Relaxed crystal structures

Li2MnGe (I4/mmm), relaxed in r2SCAN:
{"group": "I4/mmm", "cell": {"a": 4.049, "c": 7.263}, "sites": [["Li", "4d", 0, 0.5, 0.25], ["Mn", "2a", 0, 0, 0], ["Ge", "2b", 0, 0, 0.5]]}

Li2ZnGe (I4/mmm), no spin, relaxed in r2SCAN:
{"group": "I4/mmm", "cell": {"a": 3.919, "c": 7.661}, "sites": [["Li", "4d", 0, 0.5, 0.25], ["Zn", "2a", 0, 0, 0], ["Ge", "2b", 0, 0, 0.5]]}
